Relaxed crystal structures

Zr3N (Cmcm), relaxed in r2SCAN:
{"group": "Cmcm", "cell": {"a": 3.215, "b": 10.789, "c": 8.667}, "sites": [["Zr", "4c", 0, 0.0873, 0.25], ["Zr", "8f", 0, 0.3746, 0.0758], ["N", "4a", 0, 0, 0]]}
